Relaxed structures from a DFT study of Zr on Al's site in YAl3N4 (Cm)

They can include metastable forms and reference structures, such as a clean host or a free molecule. Learned potentials proposed many of the starting structures, and made any amorphous part.

A periodic cell (Al26N36Y9Zr, charge -3, atomic moments summing to 1.1 μB), relaxed in r2SCAN:
72
Lattice="0 -9.8123 0 9.1326 0 5.0285 -8.6343 -4.9061 5.0669" pbc="T T T"
N 0.001 -8.043 1.341
N 0.11 -4.909 1.369
N 0.102 -1.688 1.385
Al 1.699 -8.098 2.084
Al 1.818 -4.911 2.091
Al 1.837 -1.581 2.132
Al -1.421 -8.138 2.465
Al -1.377 -4.909 2.466
Al -1.351 -1.661 2.496
N -1.234 -9.791 3.418
N 4.743 -4.912 3.388
N 4.765 -8.033 3.459
N -1.279 -6.514 3.481
N -1.274 -3.303 3.487
N 4.918 -1.871 3.554
N -4.664 -13.022 3.883
N -4.622 -9.838 3.941
N -4.678 -6.64 3.85
N 1.144 -11.469 3.991
N 1.2 -8.139 3.953
N 1.263 -4.905 3.97
N 7.338 -0.009 4.06
Al -5.505 -8.22 4.427
Al 6.346 -4.904 4.43
Al -5.516 -11.451 4.45
Al 0.362 -9.807 4.461
Al 6.373 -8.194 4.466
Al 0.348 -6.525 4.517
Al 0.347 -3.286 4.52
Al 6.457 -1.669 4.538
Al -5.407 -4.917 4.565
Y 3.19 -1.628 4.878
Y -2.705 -9.834 5.026
Y 3.184 -8.233 4.958
Y 3.238 -4.904 5
Y -8.529 -8.182 5.078
Y -2.806 -6.491 5.097
Y -2.784 -3.411 5.107
Y -8.42 -14.692 5.176
N -6.285 -14.586 6.346
N -2.564 -11.488 6.349
N 3.372 -6.563 6.293
N 3.379 -3.252 6.312
N 3.353 -9.864 6.355
N -2.536 -8.197 6.372
N -5.843 -11.435 6.535
N 0.094 -9.827 6.498
N -5.848 -8.237 6.476
N 6.005 -8.194 6.481
N 0.208 -6.595 6.54
N -2.242 -4.952 6.499
N 6.017 -4.916 6.466
N 0.191 -3.256 6.546
N 6.067 -1.647 6.528
Al -0.856 -11.485 7.107
Al 5.048 -9.843 7.092
Al -0.832 -8.178 7.138
Al 5.039 -6.58 7.077
Al 5.051 -3.242 7.095
Al -0.638 -4.93 7.244
Al 1.881 -9.846 7.45
Zr -4.181 -5.003 7.441
Al -4.029 -11.418 7.49
Al -4.031 -8.203 7.483
Al 1.963 -6.572 7.48
Al 1.958 -3.273 7.481
N 2.027 -8.227 8.438
N 2.029 -4.928 8.414
N 2.012 -11.449 8.472
N -1.417 -11.445 8.974
N -1.306 -8.233 9.025
Y 0.487 -11.392 10.041

A periodic cell (Al26N36Y9Zr, charge -3, atomic moments summing to 2.3 μB), relaxed in r2SCAN:
72
Lattice="0 -9.8123 0 9.1326 0 5.0285 -8.6343 -4.9061 5.0669" pbc="T T T"
N 0.03 -8.099 1.351
N 0.105 -4.948 1.384
N 0.086 -1.698 1.38
Al 1.736 -8.157 2.085
Al 1.821 -4.944 2.093
Al 1.825 -1.634 2.116
Al -1.4 -8.153 2.478
Al -1.389 -4.927 2.471
Al -1.349 -1.668 2.512
N -1.236 -9.804 3.439
N 4.749 -4.871 3.367
N 4.804 -8.02 3.492
N -1.277 -6.531 3.48
N -1.272 -3.319 3.484
N 4.908 -1.847 3.642
N -4.631 -9.825 3.944
N -4.674 -6.584 3.87
N -4.664 -3.236 3.891
N 1.128 -11.485 3.982
N 7.337 -9.811 4.04
N 1.192 -8.152 3.955
N 1.277 -4.918 3.976
Al -5.515 -8.195 4.439
Al -5.497 -4.904 4.447
Al 6.356 -4.884 4.418
Al -5.515 -11.454 4.457
Al 0.363 -9.816 4.471
Al 6.385 -8.18 4.469
Al 0.348 -6.535 4.507
Al 0.345 -3.302 4.512
Al 6.466 -1.661 4.561
Y 3.193 -8.218 4.938
Y 3.164 -1.622 4.907
Y -2.713 -9.815 5.042
Y 3.262 -4.897 4.993
Y -8.509 -8.214 5.096
Y -2.794 -6.512 5.131
Y -2.77 -3.359 5.113
Y -8.441 -4.91 5.155
N -6.25 -14.649 6.258
N 3.372 -9.84 6.346
N 3.372 -6.558 6.298
N 3.372 -3.248 6.321
N -2.539 -11.459 6.364
N -2.491 -8.208 6.398
N -5.829 -11.466 6.534
N 0.126 -9.825 6.507
N -5.897 -8.267 6.451
N 6.022 -8.185 6.5
N 0.186 -6.58 6.529
N -2.301 -4.921 6.456
N 6.009 -4.909 6.461
N 0.17 -3.255 6.539
N 6.073 -1.641 6.554
Al -0.838 -11.464 7.117
Al 5.061 -9.832 7.098
Al 5.046 -6.568 7.081
Al 5.056 -3.241 7.092
Al -0.804 -8.18 7.153
Al -0.695 -4.922 7.224
Al 1.935 -6.564 7.449
Zr -4.289 -5.046 7.429
Al -4.001 -11.414 7.511
Al 1.902 -9.83 7.453
Al -4.025 -8.109 7.467
Al 1.927 -3.262 7.46
N 2.026 -8.2 8.43
N 2.003 -4.916 8.38
N 2.017 -11.444 8.469
N -1.389 -11.424 8.984
N -1.283 -8.216 9.039
Y 0.505 -11.429 10.061

A periodic cell (Al26N36Y9Zr, charge -2, atomic moments summing to 0.6 μB), relaxed in r2SCAN:
72
Lattice="0 -9.8123 0 9.1326 0 5.0285 -8.6343 -4.9061 5.0669" pbc="T T T"
Y 0.158 -9.814 0.1
N 2.4 -9.813 1.407
N 0.039 -8.091 1.354
N 0.121 -4.909 1.369
N 0.038 -1.723 1.355
Al 1.716 -8.149 2.122
Al 1.817 -4.907 2.11
Al 1.716 -1.663 2.122
Al -1.4 -8.148 2.475
Al -1.365 -4.908 2.474
Al -1.401 -1.667 2.475
N -1.218 -9.814 3.41
N 4.725 -4.911 3.411
N 4.788 -7.995 3.468
N -1.266 -6.523 3.483
N -1.267 -3.293 3.482
N 4.788 -1.826 3.47
N -4.68 -13.004 3.897
N -4.682 -6.622 3.897
N -4.629 -9.811 3.98
N 1.208 -8.144 3.976
N 1.255 -4.906 3.978
N 1.208 -1.666 3.976
N 7.291 -9.815 4.058
Al 6.327 -4.908 4.447
Al -5.52 -11.43 4.464
Al 0.378 -9.812 4.459
Al -5.521 -8.196 4.465
Al 6.378 -8.163 4.496
Al 0.353 -6.527 4.526
Al 0.354 -3.285 4.525
Al 6.377 -1.653 4.497
Al -5.394 -4.905 4.604
Y 3.197 -11.409 4.972
Y -2.69 -9.814 5.023
Y 3.195 -8.214 4.974
Y 3.218 -4.904 5.022
Y -2.788 -6.443 5.091
Y -2.786 -3.375 5.094
N 3.371 -6.552 6.331
N 3.37 -3.257 6.332
N -2.563 -11.464 6.359
N 3.339 -9.812 6.402
N -2.561 -8.166 6.359
N -5.846 -11.448 6.545
N 0.088 -9.813 6.5
N -5.845 -8.179 6.546
N 6.012 -8.177 6.505
N -2.232 -4.909 6.505
N 6.019 -4.907 6.486
N 6.011 -1.634 6.506
N 0.202 -6.578 6.555
N 0.2 -3.236 6.553
Al -0.857 -11.468 7.122
Al 5.035 -9.812 7.124
Al -0.856 -8.159 7.123
Al 5.038 -6.565 7.111
Al 5.039 -3.247 7.111
Al -0.629 -4.908 7.242
Al -4.033 -11.393 7.486
Al 1.863 -9.813 7.481
Al -4.032 -8.238 7.487
Al 1.96 -6.555 7.511
Zr -4.117 -4.908 7.467
Al 1.958 -3.258 7.51
N 2.007 -11.426 8.484
N 2.007 -8.201 8.485
N 2.026 -4.907 8.461
N -1.399 -11.426 8.997
N -1.398 -8.202 8.997
Y 0.508 -11.419 10.071
Y 0.507 -8.209 10.073

A periodic cell (Al26N36Y9Zr, atomic moments summing to 0.6 μB), relaxed in r2SCAN:
72
Lattice="0 -9.8123 0 9.1326 0 5.0285 -8.6343 -4.9061 5.0669" pbc="T T T"
N 0.117 -8.189 1.317
N 0.117 -1.631 1.318
N 0.159 -4.91 1.359
Al 1.801 -8.162 2.078
Al 1.855 -4.909 2.093
Al 1.8 -1.655 2.078
Al -1.333 -4.91 2.442
Al -1.335 -8.178 2.451
Al -1.335 -1.641 2.453
Zr 4.567 -9.817 2.562
N -1.2 -9.815 3.424
N -1.19 -6.544 3.424
N 4.746 -4.912 3.398
N -1.192 -3.278 3.425
N 4.743 -7.955 3.506
N 4.743 -1.869 3.51
N 1.272 -8.17 3.941
N 1.269 -1.645 3.94
N 7.095 -0.002 3.911
N -4.614 -9.814 3.992
N -4.641 -6.535 3.972
N 1.311 -4.908 3.964
N -4.643 -3.282 3.972
Al 6.347 -4.909 4.436
Al -5.516 -11.447 4.478
Al 0.406 -9.814 4.454
Al -5.515 -8.183 4.478
Al 6.33 -8.111 4.51
Al 0.416 -6.536 4.468
Al -5.555 -4.908 4.454
Al 0.415 -3.282 4.468
Al 6.329 -1.707 4.512
Y -2.673 -9.815 5.04
Y -2.69 -6.555 5.007
Y 3.264 -4.909 5.026
Y -2.691 -3.263 5.007
Y 9.073 -0.004 4.997
Y -8.599 -11.438 5.066
Y 3.193 -11.427 5.056
Y -8.598 -8.193 5.066
Y 3.197 -8.204 5.057
N -2.464 -4.91 6.325
N -2.548 -11.459 6.376
N -2.549 -8.171 6.378
N 3.361 -6.53 6.393
N 3.362 -3.288 6.393
N -5.825 -11.448 6.515
N 0.111 -9.814 6.503
N 3.352 -9.816 6.451
N -5.825 -8.181 6.515
N 6.034 -8.171 6.519
N 0.125 -6.552 6.512
N -5.919 -4.908 6.466
N 6.032 -4.909 6.488
N 0.126 -3.265 6.512
N 6.034 -1.646 6.521
Al -0.845 -11.45 7.135
Al 5.059 -9.815 7.138
Al -0.845 -8.178 7.136
Al 5.054 -6.538 7.123
Al -0.798 -4.909 7.116
Al 5.054 -3.278 7.123
Al -4.041 -11.386 7.476
Al 1.87 -9.815 7.509
Al -4.042 -8.248 7.478
Al 1.885 -6.548 7.491
Al 1.886 -3.271 7.491
N 2.009 -11.455 8.483
N 2.01 -8.177 8.483
N 1.961 -4.91 8.476
N -1.377 -11.433 9.007
N -1.377 -8.195 9.008

A periodic cell (Al26N36Y9Zr, charge +1), relaxed in r2SCAN:
72
Lattice="0 -9.8123 0 9.1326 0 5.0285 -8.6343 -4.9061 5.0669" pbc="T T T"
Y 0.048 -9.811 0.121
N 0.148 -4.91 1.346
N 0.15 -8.133 1.373
N 0.149 -1.685 1.372
Al 1.866 -8.158 2.083
Al 1.857 -4.907 2.079
Al 1.866 -1.657 2.082
Al -1.346 -8.168 2.462
Al -1.331 -4.909 2.457
Al -1.346 -1.649 2.462
N -1.205 -9.815 3.421
N 4.721 -8.183 3.426
N 4.721 -4.907 3.422
N 4.718 -1.629 3.424
N -1.229 -6.543 3.458
N -1.231 -3.275 3.458
N 1.308 -8.19 3.93
N 1.307 -1.623 3.929
N -4.619 -9.813 3.974
N -4.68 -6.529 3.955
N 1.272 -4.907 3.95
N -4.681 -3.284 3.953
N 7.195 -9.815 4.114
Al 0.414 -9.813 4.442
Al 0.415 -6.576 4.418
Al 0.414 -3.239 4.416
Al -5.521 -11.434 4.493
Al -5.519 -8.192 4.494
Al 6.302 -8.15 4.516
Al -5.562 -4.907 4.456
Al 6.322 -4.908 4.458
Al 6.299 -1.665 4.515
Y -2.757 -13.077 5.031
Y -2.69 -9.812 5.043
Y 3.215 -8.184 5.038
Y -2.754 -6.545 5.033
Y 3.208 -4.909 5.024
Y 3.214 -1.632 5.038
N 0.2 -12.938 6.445
N -2.556 -11.46 6.382
N 3.363 -9.814 6.387
N -2.557 -8.164 6.383
N 0.199 -6.689 6.447
N 3.383 -6.539 6.369
N -2.559 -4.905 6.416
N 3.382 -3.278 6.369
N -5.803 -11.445 6.525
N 0.11 -9.812 6.5
N -5.803 -8.182 6.525
N 6.022 -8.163 6.521
N -5.841 -4.908 6.493
N 6.04 -4.907 6.502
N 6.022 -1.651 6.521
Al -0.854 -11.399 7.123
Al 5.062 -9.813 7.136
Al -0.855 -8.226 7.125
Al 5.07 -6.532 7.122
Al 5.069 -3.283 7.12
Zr -0.692 -4.906 7.21
Al -4.034 -11.446 7.506
Al 1.882 -9.813 7.491
Al -4.035 -8.18 7.506
Al 1.942 -6.598 7.495
Al -4.08 -4.906 7.521
Al 1.942 -3.217 7.496
N 1.883 -4.908 8.427
N 2.013 -11.43 8.491
N 2.013 -8.196 8.493
N -1.43 -11.452 8.998
N -1.431 -8.174 8.999
Y 0.5 -11.444 10.085
Y 0.499 -8.192 10.086

A periodic cell (Al26N36Y9Zr, charge -1), relaxed in r2SCAN:
72
Lattice="0 -9.8123 0 9.1326 0 5.0285 -8.6343 -4.9061 5.0669" pbc="T T T"
N 0.131 -8.191 1.295
N 0.171 -4.907 1.315
N 0.126 -1.623 1.294
Al 1.818 -8.18 2.065
Al 1.879 -4.906 2.057
Al 1.816 -1.632 2.065
Al -1.361 -8.191 2.407
Al -1.341 -4.909 2.399
Al -1.362 -1.622 2.407
Al 4.468 -9.815 2.532
N -1.245 -6.567 3.32
N -1.248 -3.25 3.324
N -1.241 -9.813 3.409
N 4.723 -4.909 3.382
N 4.617 -8.142 3.491
N 4.613 -1.675 3.491
N 1.224 -8.164 3.904
N 1.34 -4.904 3.913
N 1.221 -1.644 3.902
N -4.605 -9.813 3.978
N -4.612 -6.526 3.987
N -4.615 -3.289 3.984
N 7.056 -9.815 4.085
Al 0.371 -9.811 4.414
Al 0.333 -6.482 4.408
Al 6.316 -4.908 4.438
Al 0.331 -3.331 4.41
Al -5.475 -11.451 4.515
Al -5.476 -8.176 4.515
Al 6.243 -8.177 4.503
Al -5.51 -4.908 4.514
Al 6.24 -1.638 4.504
Y 3.258 -4.909 5.028
Y 3.096 -11.474 5.07
Y -2.688 -9.813 5.058
Y 3.102 -8.158 5.069
Y -2.641 -6.456 5.056
Y -2.643 -3.359 5.055
N -2.549 -11.492 6.382
N 3.345 -9.816 6.383
N -2.552 -8.136 6.383
N 3.406 -6.53 6.397
N 3.409 -3.289 6.396
N 0.284 -12.88 6.504
N -5.81 -11.458 6.511
N 0.106 -9.812 6.529
N -5.812 -8.168 6.511
N 5.998 -8.177 6.52
N 0.277 -6.743 6.505
N -5.873 -4.907 6.543
N -2.727 -4.908 6.543
N 6.03 -4.908 6.465
N 6.001 -1.637 6.519
Zr -0.649 -4.901 7.019
Al -0.846 -11.412 7.137
Al 5.052 -9.813 7.122
Al -0.849 -8.212 7.137
Al 5.097 -6.541 7.143
Al 5.099 -3.275 7.142
Al -4.047 -11.47 7.499
Al 1.9 -9.815 7.527
Al -4.051 -8.159 7.5
Al 1.972 -6.592 7.535
Al 1.977 -3.226 7.538
N 2.06 -11.428 8.522
N 2.058 -8.201 8.521
N 1.998 -4.91 8.461
N -1.447 -11.458 9.004
N -1.449 -8.168 9.004
Y 0.441 -4.905 10.043
Y 0.501 -11.452 10.07
Y 0.498 -8.175 10.07

A periodic cell (Al26N36Y9Zr, charge -1, atomic moments summing to 1.2 μB), relaxed in r2SCAN:
72
Lattice="0 -9.8123 0 9.1326 0 5.0285 -8.6343 -4.9061 5.0669" pbc="T T T"
N 0.137 -8.153 1.33
N 0.136 -4.908 1.3
N 0.135 -1.659 1.329
Al 1.849 -8.184 2.044
Al 1.84 -4.907 2.048
Al 1.848 -1.629 2.044
Al -1.348 -8.17 2.433
Al -1.337 -4.907 2.419
Al -1.349 -1.643 2.431
N -1.222 -9.813 3.417
N -1.225 -6.535 3.416
N 4.678 -4.909 3.429
N -1.225 -3.277 3.415
N 4.654 -8.154 3.453
N 4.654 -1.664 3.452
N 1.285 -8.2 3.884
N 1.287 -4.906 3.915
N 1.286 -1.611 3.884
N -4.613 -9.812 3.975
N -4.623 -6.537 3.994
N -4.621 -3.277 3.995
N 7.015 -9.813 4.196
Al 0.397 -9.813 4.413
Al 0.41 -6.573 4.387
Al 0.411 -3.24 4.386
Al -5.501 -11.442 4.499
Al -5.502 -8.185 4.499
Al 6.254 -8.158 4.528
Al -5.529 -4.907 4.476
Al 6.293 -4.907 4.453
Al 6.255 -1.656 4.528
Y -2.692 -9.815 5.044
Y 3.157 -11.459 5.053
Y 3.155 -8.168 5.052
Y -2.686 -6.526 5.071
Y 3.194 -4.907 5.063
Y -2.683 -3.294 5.072
N 0.223 -12.894 6.36
N -2.574 -11.454 6.398
N 3.366 -9.813 6.378
N -2.574 -8.177 6.398
N 0.226 -6.734 6.362
N 3.377 -6.545 6.398
N 3.378 -3.27 6.399
N -5.814 -11.446 6.507
N 0.11 -9.814 6.507
N -5.815 -8.181 6.507
N -5.825 -4.907 6.503
N -2.597 -4.911 6.46
N 6.019 -4.907 6.501
N 6.002 -8.148 6.554
N 6.001 -1.664 6.552
Al -0.853 -11.42 7.116
Al 5.065 -9.812 7.131
Al -0.852 -8.206 7.117
Al 5.062 -6.536 7.152
Al 5.064 -3.278 7.153
Zr -0.609 -4.907 7.275
Al 1.892 -13.036 7.514
Al -4.065 -11.448 7.514
Al 1.899 -9.814 7.5
Al -4.065 -8.182 7.514
Al 1.891 -6.592 7.515
Al -4.072 -4.909 7.558
N 2.023 -4.908 8.415
N 2.045 -11.419 8.491
N 2.044 -8.21 8.491
N -1.474 -11.443 8.998
N -1.474 -8.183 8.999
Y 0.482 -11.465 10.036
Y 0.482 -8.161 10.036
Y 0.481 -4.906 10.08

A periodic cell (Al26N36Y9Zr, charge -3), relaxed in r2SCAN:
72
Lattice="0 -9.8123 0 9.1326 0 5.0285 -8.6343 -4.9061 5.0669" pbc="T T T"
N 0.143 -8.181 1.284
N 0.184 -4.938 1.278
N 0.131 -1.623 1.25
Al 1.828 -8.167 2.035
Al 1.879 -4.92 2.029
Al 1.829 -1.598 2.01
Al -1.335 -8.184 2.397
Al -1.319 -4.918 2.373
Al -1.348 -1.628 2.372
Al 4.475 -9.808 2.567
N -1.23 -6.564 3.33
N -1.217 -3.261 3.276
N -1.226 -9.818 3.399
N 4.683 -4.876 3.419
N 4.611 -8.12 3.503
N 4.569 -1.684 3.531
N 1.267 -1.59 3.821
N 1.236 -8.151 3.882
N 7.113 -6.499 3.947
N 1.357 -4.898 3.878
N -4.561 -9.802 3.982
N -4.528 -6.533 4.013
N -4.539 -3.283 4.044
N 7.179 -3.251 3.96
N 6.963 -9.843 4.173
Al 0.381 -3.274 4.314
Al 0.394 -9.802 4.378
Al 0.359 -6.468 4.402
Al -5.439 -11.45 4.521
Al -5.43 -8.164 4.515
Al 6.251 -8.172 4.504
Al -5.46 -4.911 4.515
Al 6.29 -4.879 4.461
Al 6.21 -1.652 4.541
Y 3.046 -11.502 5.131
Y -2.653 -9.792 5.068
Y 3.102 -8.156 5.061
Y -2.565 -6.415 5.121
Y 3.23 -4.891 5.092
Y -2.519 -3.335 5.104
N 0.28 -12.796 6.211
N -2.544 -11.446 6.411
N 3.377 -9.806 6.372
N -2.55 -8.127 6.416
N 3.442 -6.552 6.396
N -5.777 -11.449 6.514
N 0.13 -9.793 6.539
N -5.802 -8.163 6.489
N 6.019 -8.167 6.54
N 0.304 -6.738 6.476
N -5.838 -4.891 6.533
N 6.018 -4.898 6.487
N 3.352 -3.295 6.492
N -2.717 -4.871 6.593
N 5.983 -1.659 6.551
Al -0.809 -11.449 7.127
Al 5.078 -9.809 7.125
Zr -0.593 -4.85 7.108
Al -0.835 -8.19 7.153
Al 5.125 -6.543 7.165
Al 5.065 -3.276 7.197
Al -4.038 -11.443 7.524
Al 1.94 -9.798 7.531
Al -4.07 -8.145 7.515
Al 1.99 -6.605 7.539
Al 1.783 -13.046 7.611
N 2.118 -11.369 8.522
N 2.107 -8.201 8.52
N 2.113 -4.992 8.464
Y 0.463 -11.498 9.961
Y 0.424 -4.871 9.952
Y 0.523 -8.188 10.052

A periodic cell (Al26N36Y9Zr, charge -2, atomic moments summing to 0.6 μB), relaxed in r2SCAN:
72
Lattice="0 -9.8123 0 9.1326 0 5.0285 -8.6343 -4.9061 5.0669" pbc="T T T"
N 0.129 -8.181 1.288
N 0.157 -4.91 1.28
N 0.124 -1.636 1.29
Al 1.823 -8.191 2.035
Al 1.857 -4.909 2.034
Al 1.822 -1.623 2.036
Al -1.351 -8.181 2.405
Al -1.335 -4.909 2.386
Al -1.355 -1.633 2.404
Al 4.48 -9.815 2.551
N -1.231 -6.553 3.337
N -1.232 -3.264 3.339
N -1.239 -9.814 3.407
N 4.684 -4.908 3.407
N 4.6 -8.13 3.498
N 4.596 -1.687 3.5
N 1.247 -8.19 3.867
N 1.33 -4.906 3.892
N 1.247 -1.621 3.866
N -4.598 -9.813 3.976
N -4.575 -6.533 4.014
N -4.575 -3.282 4.015
N 6.969 -9.814 4.164
Al 0.38 -9.812 4.391
Al 0.373 -6.521 4.379
Al 6.292 -4.907 4.445
Al 0.373 -3.292 4.379
Al -5.469 -11.453 4.51
Al -5.47 -8.174 4.509
Al 6.226 -8.167 4.524
Al -5.492 -4.908 4.509
Al 6.225 -1.648 4.525
Y 3.086 -11.478 5.083
Y -2.686 -9.814 5.055
Y 3.089 -8.153 5.079
Y -2.607 -6.465 5.092
Y 3.225 -4.909 5.066
Y -2.606 -3.352 5.093
N 0.266 -12.858 6.368
N -2.565 -11.474 6.396
N 3.361 -9.814 6.376
N -2.567 -8.155 6.397
N 0.266 -6.767 6.375
N 3.387 -6.536 6.42
N 3.388 -3.283 6.423
N -5.81 -11.455 6.5
N 0.111 -9.813 6.524
N -5.813 -8.175 6.499
N 5.994 -8.158 6.547
N -5.849 -4.908 6.528
N 6.015 -4.908 6.479
N 5.994 -1.657 6.545
N -2.718 -4.91 6.557
Al -0.845 -11.425 7.124
Al 5.065 -9.812 7.123
Al -0.846 -8.2 7.127
Zr -0.633 -4.904 7.135
Al 5.08 -6.54 7.165
Al 5.08 -3.276 7.166
Al 1.9 -13.046 7.544
Al -4.067 -11.461 7.51
Al 1.913 -9.814 7.521
Al -4.069 -8.168 7.51
Al 1.901 -6.584 7.541
N 2.074 -4.912 8.445
N 2.077 -11.417 8.507
N 2.074 -8.21 8.505
N -1.483 -11.445 9
N -1.482 -8.18 9.002
Y 0.485 -11.473 10.022
Y 0.486 -8.157 10.024
Y 0.433 -4.91 9.996

A periodic cell (Al26N36Y9Zr, atomic moments summing to 0.6 μB), relaxed in r2SCAN:
72
Lattice="0 -9.8123 0 9.1326 0 5.0285 -8.6343 -4.9061 5.0669" pbc="T T T"
Y -0.009 -9.813 0.032
N 0.14 -8.161 1.333
N 0.161 -4.908 1.334
N 0.138 -1.655 1.332
Al 1.843 -8.169 2.071
Al 1.868 -4.906 2.073
Al 1.843 -1.643 2.071
Al -1.351 -8.178 2.436
Al -1.329 -4.909 2.434
Al -1.351 -1.636 2.436
Al 4.505 -9.815 2.496
N -1.219 -9.814 3.416
N -1.228 -6.556 3.396
N 4.722 -4.909 3.403
N -1.229 -3.261 3.397
N 4.667 -8.164 3.46
N 4.664 -1.653 3.46
N 1.273 -8.181 3.913
N 1.302 -4.905 3.94
N 1.271 -1.629 3.912
N -4.61 -9.812 3.978
N -4.644 -6.527 3.973
N -4.644 -3.286 3.972
N 7.13 -9.814 4.079
Al 0.395 -9.812 4.428
Al 0.384 -6.544 4.417
Al 6.321 -4.907 4.447
Al 0.383 -3.269 4.417
Al -5.495 -11.442 4.507
Al -5.496 -8.184 4.507
Al 6.278 -8.17 4.5
Al -5.538 -4.907 4.486
Al 6.277 -1.645 4.5
Y -2.687 -9.815 5.05
Y -2.694 -6.495 5.048
Y 3.236 -4.907 5.027
Y -2.695 -3.319 5.047
Y 3.16 -11.46 5.056
Y 3.163 -8.17 5.055
N -2.553 -11.478 6.383
N 3.358 -9.815 6.389
N -2.556 -8.15 6.383
N 3.399 -6.533 6.385
N 3.401 -3.284 6.386
N 0.248 -12.899 6.463
N -5.806 -11.45 6.521
N 0.111 -9.812 6.513
N -5.807 -8.176 6.52
N 6.015 -8.17 6.52
N 0.244 -6.726 6.462
N -5.862 -4.907 6.514
N -2.661 -4.908 6.495
N 6.042 -4.908 6.487
N 6.017 -1.643 6.519
Al -0.848 -11.404 7.126
Al 5.062 -9.813 7.131
Al -0.85 -8.22 7.126
Al 5.088 -6.537 7.133
Zr -0.659 -4.904 7.089
Al 5.09 -3.278 7.132
Al -4.04 -11.459 7.505
Al 1.893 -9.814 7.51
Al -4.042 -8.169 7.505
Al 1.958 -6.601 7.511
Al 1.961 -3.216 7.513
N 1.931 -4.909 8.432
N 2.04 -11.429 8.509
N 2.038 -8.199 8.508
N -1.436 -11.455 8.998
N -1.437 -8.17 8.997
Y 0.501 -11.444 10.078
Y 0.499 -8.183 10.077

A periodic cell (Al53N72Y18Zr, charge +1), relaxed in r2SCAN:
144
Lattice="-6.4205 -3.2708 -10.0826 -5.9223 -11.4476 0.0128 -11.8446 6.5415 0.0256" pbc="T T T"
Y -6.444 -3.274 -10.078
Y -12.339 -1.639 -10.061
Y -18.271 0.003 -10.053
Y -18.281 -3.261 -10.047
N -12.19 -13.082 -8.727
N -15.361 -9.958 -8.674
N -12.165 -9.824 -8.747
N -18.084 -8.171 -8.671
N -12.167 -6.542 -8.74
N -15.356 -6.391 -8.666
N -18.102 -4.912 -8.714
N -12.19 -3.278 -8.719
N -18.109 -1.627 -8.703
N -12.18 0.01 -8.724
N -18.112 1.635 -8.707
N -21.355 -8.173 -8.571
N -9.514 -8.183 -8.611
N -21.352 -4.915 -8.577
N -9.517 -4.916 -8.613
N -15.438 -3.232 -8.593
N -9.524 -1.67 -8.621
N -15.434 0.016 -8.588
Al -10.471 -9.818 -8.003
Al -22.333 -6.539 -7.959
Al -10.471 -6.548 -7.999
Al -16.4 -4.832 -7.978
Al -10.483 -3.293 -7.984
Al -16.406 -1.612 -7.965
Al -10.477 -0.069 -7.991
Al -16.411 1.638 -7.966
Zr -16.223 -8.174 -7.89
Al -13.61 -9.878 -7.622
Al -19.617 -8.175 -7.574
Al -13.609 -6.477 -7.615
Al -19.585 -4.911 -7.593
Al -7.751 -4.912 -7.626
Al -13.671 -3.252 -7.611
Al -7.751 -1.655 -7.633
Al -19.595 -1.634 -7.599
Al -13.665 0.008 -7.605
N -13.674 -8.18 -6.695
N -13.547 -11.475 -6.625
N -19.449 -6.547 -6.6
N -7.641 -6.543 -6.637
N -13.546 -4.881 -6.613
N -19.476 -3.274 -6.617
N -7.628 -3.278 -6.646
N -13.543 -1.624 -6.624
N -13.528 1.644 -6.611
N -11.099 -9.805 -6.139
N -11.099 -6.551 -6.133
N -16.974 -4.904 -6.104
N -11.045 -3.272 -6.111
N -16.978 -1.63 -6.098
N -5.126 -1.639 -6.129
N -11.047 0.001 -6.115
N -16.978 1.633 -6.101
N -16.966 -8.175 -5.926
Al -11.941 -11.463 -5.596
Al -11.977 -8.179 -5.634
Al -6.027 -6.54 -5.61
Al -11.941 -4.892 -5.588
Al -17.867 -3.263 -5.583
Al -6.019 -3.275 -5.618
Al -11.937 -1.639 -5.592
Al -17.872 -6.513 -5.514
Al -11.95 1.609 -5.525
Y -9.156 -9.817 -5.055
Y -9.158 -6.539 -5.045
Y -15.05 -4.898 -5.008
Y -9.116 -3.275 -5.029
Y -15.049 -1.632 -5.015
Y -9.121 -0.003 -5.026
Y -15.057 1.631 -5.013
Y -15.049 4.902 -5.013
Y -14.988 -8.175 -4.879
N -8.997 -11.44 -3.694
N -9.007 -8.183 -3.708
N -8.996 -4.915 -3.683
N -14.915 -3.266 -3.663
N -8.997 -1.637 -3.682
N -14.918 -0.002 -3.664
N -14.912 3.266 -3.667
N -12.292 -8.176 -3.589
N -14.914 -6.496 -3.617
N -6.325 -6.546 -3.575
N -12.24 -4.898 -3.553
N -18.164 -3.275 -3.553
N -6.326 -3.273 -3.58
N -12.246 -1.633 -3.555
N -6.317 -0.002 -3.583
N -8.991 1.594 -3.632
N -18.175 -6.526 -3.516
N -12.251 1.619 -3.526
Al -7.291 -8.189 -2.976
Al -7.284 -4.913 -2.957
Al -7.28 -1.63 -2.96
Al -13.201 -6.514 -2.907
Al -19.143 -4.895 -2.915
Al -13.211 -3.264 -2.928
Al -13.22 -0.008 -2.915
Al -7.277 1.613 -2.919
Al -13.215 3.268 -2.915
Al -10.494 -8.188 -2.603
Al -10.476 -4.905 -2.579
Al -16.399 -3.267 -2.556
Al -4.556 -3.274 -2.59
Al -10.482 -1.628 -2.576
Al -16.402 -0.003 -2.559
Al -4.553 -0.005 -2.596
Al -16.41 -6.524 -2.53
Al -10.485 1.621 -2.544
N -10.372 -9.812 -1.605
N -10.373 -6.557 -1.603
N -16.281 -4.892 -1.551
N -4.437 -4.907 -1.601
N -10.358 -3.268 -1.588
N -16.275 -1.635 -1.57
N -4.43 -1.637 -1.609
N -10.358 -0.01 -1.565
N -10.349 3.273 -1.582
N -7.854 -8.203 -1.123
N -7.869 -4.911 -1.083
N -13.772 -3.27 -1.056
N -7.837 -1.611 -1.105
N -13.782 -0.004 -1.054
N -1.943 -0.002 -1.095
N -7.843 1.643 -1.058
N -13.777 3.267 -1.057
N -13.767 -6.532 -1.041
Al -8.75 -9.823 -0.583
Al -8.73 -6.584 -0.632
Al -2.822 -4.907 -0.573
Al -8.72 -3.232 -0.621
Al -2.82 -1.641 -0.578
Al -8.736 0.01 -0.557
Al -14.667 -4.898 -0.535
Al -14.666 -1.635 -0.541
Al -8.737 3.276 -0.547
Y -5.941 -8.19 -0.008
Y -11.847 -6.544 0.024
Y -5.934 -4.91 0.003
Y -11.853 -3.261 0.017
Y -5.923 -1.632 0.002
